Relaxed structures: P42/mnm ZnF2(100) on P42/ncm AuI(001)

6 cells of ZnF2(100) on 5 of AuI(001), with [010] along [120]; the film is strained by +2.1% and +1.8% in the plane and −2.9% along its normal. The learned potential PET-MAD placed the film on the substrate, for up to three pairs of terminations. DFT then relaxed up to 6 Å on each side of the interface, with the rest of the substrate held and the rest of the film rigid, and the same atoms of each slab alone.

The interface (30 Au, 96 F, 30 I and 48 Zn atoms), relaxed in r2SCAN+rVV10:
204
Lattice="4.2777 8.5554 0 -8.5554 4.2777 0 0 0 53.76" pbc="T T F"
I -4.277 2.143 7.356
I 0 2.143 7.356
I -4.277 6.42 7.356
I 0 6.42 7.356
I -4.277 10.698 7.356
Au -5.343 3.21 9.522
Au -1.066 3.21 9.522
Au -7.489 5.349 9.52
Au -3.212 5.349 9.52
Au 1.066 5.349 9.52
Au -5.343 7.488 9.522
Au -1.066 7.488 9.522
Au 3.212 7.488 9.522
Au -3.212 9.627 9.52
Au 1.066 9.627 9.52
I -6.417 4.278 11.681
I -2.139 4.278 11.681
I 2.139 4.278 11.681
I -2.139 8.555 11.681
I 2.139 8.555 11.681
I -4.278 2.139 14.389
I 0 2.139 14.389
I -4.278 6.417 14.389
I 0 6.417 14.389
I -4.278 10.694 14.389
Au -1.069 1.069 16.535
Au -3.208 3.208 16.535
Au 1.069 3.208 16.535
Au -5.347 5.347 16.535
Au -1.069 5.347 16.535
Au -3.208 7.486 16.535
Au 1.069 7.486 16.535
Au -5.347 9.625 16.535
Au -1.069 9.625 16.535
Au -3.208 11.764 16.535
I -6.417 4.278 18.681
I -2.139 4.278 18.681
I 2.139 4.278 18.681
I -2.139 8.555 18.681
I 2.139 8.555 18.681
I 0.031 2.105 21.421
I -4.279 2.155 21.443
I 0.052 6.363 21.378
I -4.316 6.466 21.407
I -4.283 10.713 21.377
Au -1.034 3.209 23.546
Au -3.235 5.376 23.528
Au -1.039 7.466 23.485
Au -3.203 9.619 23.503
Au -5.362 3.216 23.591
Au -7.471 5.335 23.595
Au 1.101 5.343 23.568
Au -5.378 7.506 23.583
Au 3.239 7.485 23.553
Au 1.098 9.626 23.562
I -2.173 4.279 25.648
I -2.105 8.532 25.618
I 2.18 8.552 25.707
I -6.394 4.292 25.762
I 2.152 4.317 25.762
F -5.014 10.657 28.439
F -1.386 3.372 28.528
F -4.191 4.891 28.452
F -7.066 6.274 28.469
F 0.626 7.733 28.51
F -2.21 9.154 28.558
Zn 0.315 3.226 29.424
Zn -2.539 4.67 29.436
Zn -5.39 6.092 29.417
Zn 2.352 7.553 29.404
Zn -3.354 10.431 29.442
Zn -0.486 8.992 29.465
F -0.667 4.962 30.259
F -3.529 6.372 30.294
F -6.372 7.803 30.268
F 1.476 9.23 30.268
F -1.373 10.672 30.278
F -4.245 12.074 30.296
F -6.045 4.872 30.837
F 1.781 6.304 30.835
F -0.329 2.021 30.858
F -3.191 3.45 30.851
F -1.077 7.737 30.873
F -3.935 9.165 30.854
Zn -2.192 1.88 31.73
Zn -5.045 3.312 31.738
Zn -7.898 4.731 31.738
Zn -0.071 6.163 31.73
Zn -2.93 7.591 31.739
Zn -5.78 9.017 31.732
F 0.938 4.617 32.625
F -1.91 6.039 32.631
F -4.768 7.474 32.634
F 3.088 8.897 32.636
F 0.238 10.314 32.626
F -2.612 11.746 32.633
F -1.543 3.199 33.088
F -4.396 4.627 33.089
F -7.244 6.053 33.087
F 0.593 7.475 33.089
F -2.262 8.905 33.09
F -5.112 10.332 33.086
Zn 0.291 3.306 33.999
Zn -2.561 4.732 33.999
Zn -5.413 6.158 33.999
Zn 2.429 7.584 33.999
Zn -0.423 9.01 33.999
Zn -3.274 10.436 33.999
F -0.733 4.831 34.925
F -3.585 6.257 34.925
F -6.437 7.683 34.925
F 1.406 9.108 34.925
F -1.446 10.534 34.925
F -4.298 11.96 34.925
F -0.377 1.98 35.348
F -3.228 3.406 35.348
F -6.08 4.832 35.348
F 1.762 6.258 35.348
F -1.09 7.684 35.348
F -3.941 9.11 35.348
Zn -2.203 1.883 36.273
Zn -5.055 3.308 36.273
Zn -7.907 4.734 36.273
Zn -0.064 6.16 36.273
Zn -2.916 7.586 36.273
Zn -5.768 9.012 36.273
F 0.962 4.639 37.201
F -1.89 6.064 37.201
F -4.742 7.49 37.201
F 3.101 8.916 37.201
F 0.249 10.342 37.201
F -2.603 11.768 37.201
F -1.534 3.212 37.617
F -4.386 4.638 37.617
F -7.238 6.064 37.617
F 0.605 7.49 37.617
F -2.247 8.916 37.617
F -5.099 10.341 37.617
Zn 0.291 3.306 38.544
Zn -2.561 4.732 38.544
Zn -5.413 6.158 38.544
Zn 2.429 7.584 38.544
Zn -0.423 9.01 38.544
Zn -3.274 10.436 38.544
F -0.733 4.831 39.47
F -3.585 6.257 39.47
F -6.437 7.683 39.47
F 1.406 9.108 39.47
F -1.446 10.534 39.47
F -4.298 11.96 39.47
F -0.377 1.98 39.893
F -3.228 3.406 39.893
F -6.08 4.832 39.893
F 1.762 6.258 39.893
F -1.09 7.684 39.893
F -3.941 9.11 39.893
Zn -2.203 1.883 40.817
Zn -5.055 3.308 40.817
Zn -7.907 4.734 40.817
Zn -0.064 6.16 40.817
Zn -2.916 7.586 40.817
Zn -5.768 9.012 40.817
F 0.956 4.636 41.741
F -1.896 6.062 41.741
F -4.748 7.488 41.741
F 3.095 8.914 41.741
F 0.243 10.34 41.741
F -2.609 11.766 41.741
F -1.541 3.208 42.169
F -4.392 4.634 42.169
F -7.244 6.06 42.169
F 0.598 7.486 42.169
F -2.254 8.912 42.169
F -5.105 10.338 42.169
Zn 0.292 3.308 43.091
Zn -2.56 4.734 43.091
Zn -5.412 6.16 43.091
Zn 2.431 7.586 43.091
Zn -0.421 9.012 43.091
Zn -3.273 10.438 43.091
F -0.716 4.856 44.003
F -3.568 6.282 44.003
F -6.419 7.707 44.003
F 1.423 9.133 44.003
F -1.429 10.559 44.003
F -4.281 11.985 44.003
F -0.332 2.068 44.509
F -3.184 3.494 44.509
F -6.036 4.92 44.509
F 1.806 6.345 44.509
F -1.045 7.771 44.509
F -3.897 9.197 44.509
Zn -2.224 1.838 45.412
Zn -5.075 3.264 45.412
Zn -7.927 4.69 45.412
Zn -0.085 6.116 45.412
Zn -2.937 7.542 45.412
Zn -5.788 8.968 45.412
F -1.038 0.642 46.381
F -3.89 2.068 46.381
F -6.742 3.494 46.381
F 1.1 4.92 46.381
F -1.751 6.346 46.381
F -4.603 7.772 46.381

The strained slab of P42/mnm ZnF2(100) alone (96 F and 48 Zn atoms), relaxed in r2SCAN+rVV10:
144
Lattice="4.2777 8.5554 0 -8.5554 4.2777 0 0 0 32" pbc="T T F"
F -1.396 3.493 7.039
F -4.247 4.919 7.04
F -7.099 6.345 7.04
F 0.744 7.769 7.04
F -2.108 9.196 7.04
F -4.959 10.622 7.039
Zn 0.267 3.254 8.012
Zn -2.585 4.68 8.012
Zn -5.436 6.106 8.012
Zn 2.407 7.532 8.011
Zn -0.445 8.958 8.011
Zn -3.297 10.384 8.011
F -0.681 4.925 8.896
F -3.532 6.351 8.896
F -6.384 7.777 8.896
F 1.458 9.201 8.898
F -1.394 10.628 8.898
F -4.245 12.054 8.897
F -0.358 2.005 9.418
F -3.21 3.431 9.418
F -6.063 4.855 9.418
F 1.781 6.282 9.417
F -1.071 7.707 9.417
F -3.923 9.134 9.418
Zn -2.204 1.878 10.324
Zn -5.056 3.303 10.324
Zn -7.908 4.729 10.324
Zn -0.065 6.155 10.324
Zn -2.917 7.581 10.324
Zn -5.769 9.007 10.324
F 0.951 4.624 11.239
F -1.901 6.05 11.239
F -4.753 7.476 11.239
F 3.09 8.902 11.239
F 0.238 10.326 11.237
F -2.615 11.752 11.237
F -1.542 3.201 11.673
F -4.393 4.628 11.672
F -7.245 6.054 11.672
F 0.597 7.479 11.671
F -2.255 8.905 11.672
F -5.106 10.331 11.672
Zn 0.291 3.302 12.591
Zn -2.561 4.728 12.591
Zn -5.413 6.154 12.591
Zn 2.43 7.58 12.591
Zn -0.422 9.005 12.591
Zn -3.274 10.431 12.591
F -0.733 4.826 13.517
F -3.585 6.252 13.517
F -6.436 7.678 13.517
F 1.406 9.104 13.517
F -1.446 10.53 13.517
F -4.298 11.956 13.517
F -0.376 1.976 13.94
F -3.228 3.402 13.94
F -6.08 4.828 13.94
F 1.763 6.254 13.94
F -1.089 7.679 13.94
F -3.941 9.105 13.94
Zn -2.202 1.878 14.865
Zn -5.054 3.304 14.865
Zn -7.906 4.73 14.865
Zn -0.063 6.156 14.865
Zn -2.915 7.582 14.865
Zn -5.767 9.008 14.865
F 0.963 4.634 15.793
F -1.889 6.06 15.793
F -4.741 7.486 15.793
F 3.101 8.912 15.793
F 0.25 10.338 15.793
F -2.602 11.764 15.793
F -1.534 3.208 16.209
F -4.386 4.633 16.209
F -7.237 6.059 16.209
F 0.605 7.485 16.209
F -2.247 8.911 16.209
F -5.098 10.337 16.209
Zn 0.291 3.302 17.136
Zn -2.561 4.728 17.136
Zn -5.413 6.154 17.136
Zn 2.43 7.58 17.136
Zn -0.422 9.005 17.136
Zn -3.274 10.431 17.136
F -0.733 4.826 18.062
F -3.585 6.252 18.062
F -6.436 7.678 18.062
F 1.406 9.104 18.062
F -1.446 10.53 18.062
F -4.298 11.956 18.062
F -0.376 1.976 18.485
F -3.228 3.402 18.485
F -6.08 4.828 18.485
F 1.763 6.254 18.485
F -1.089 7.679 18.485
F -3.941 9.105 18.485
Zn -2.202 1.878 19.41
Zn -5.054 3.304 19.41
Zn -7.906 4.73 19.41
Zn -0.063 6.156 19.41
Zn -2.915 7.582 19.41
Zn -5.767 9.008 19.41
F 0.957 4.632 20.334
F -1.895 6.058 20.334
F -4.747 7.484 20.334
F 3.095 8.91 20.334
F 0.244 10.335 20.334
F -2.608 11.761 20.334
F -1.54 3.204 20.761
F -4.392 4.629 20.761
F -7.244 6.055 20.761
F 0.599 7.481 20.761
F -2.253 8.907 20.761
F -5.105 10.333 20.761
Zn 0.292 3.304 21.683
Zn -2.56 4.73 21.683
Zn -5.412 6.156 21.683
Zn 2.431 7.582 21.683
Zn -0.421 9.008 21.683
Zn -3.273 10.434 21.683
F -0.715 4.851 22.595
F -3.567 6.277 22.595
F -6.419 7.703 22.595
F 1.423 9.129 22.595
F -1.428 10.555 22.595
F -4.28 11.981 22.595
F -0.332 2.063 23.102
F -3.184 3.489 23.102
F -6.035 4.915 23.102
F 1.807 6.341 23.102
F -1.045 7.767 23.102
F -3.897 9.193 23.102
Zn -2.223 1.834 24.005
Zn -5.075 3.26 24.005
Zn -7.927 4.686 24.005
Zn -0.084 6.112 24.005
Zn -2.936 7.537 24.005
Zn -5.788 8.963 24.005
F -1.038 0.638 24.973
F -3.89 2.064 24.973
F -6.742 3.49 24.973
F 1.101 4.916 24.973
F -1.751 6.341 24.973
F -4.603 7.767 24.973
